Relaxed structures from a DFT study of gaseous Bi(OH)3; name: trihydroxobismuth

They can include metastable forms and fragments. An ion may have rearranged or come apart. Learned potentials proposed many of the starting structures.

The neutral form of Bi(OH)3 (1 Bi, 3 H and 3 O atoms, singlet), relaxed in ωB97X-D3(BJ):
7
pbc="F F F"
Bi -1.219 -0.17 -0.035
O 0.028 -1.48 0.928
H 0.792 -1.681 0.376
O -0.384 1.505 0.8
H 0.35 1.261 1.374
O -0.091 -0.088 -1.743
H 0.523 0.653 -1.701

The cation of Bi(OH)3 (1 Bi, 3 H and 3 O atoms, charge +1, doublet), relaxed in ωB97X-D3(BJ):
7
pbc="F F F"
Bi -1.354 -0.322 0.009
O -0.281 -1.79 0.788
H 0.674 -1.826 0.646
O -0.176 1.37 0.613
H 0.72 1.196 0.952
O 0.26 0.287 -1.231
H 0.157 1.085 -1.777

The anion of Bi(OH)3 (1 Bi, 3 H and 3 O atoms, charge -1, doublet), relaxed in ωB97X-D3(BJ):
7
pbc="F F F"
Bi -0.578 -0.544 -0.583
O -0.18 -1.504 1.486
H 0.529 -2.151 1.433
O 0.227 1.058 0.504
H 0.37 0.611 1.351
O -0.391 0.869 -2.273
H 0.023 1.661 -1.918
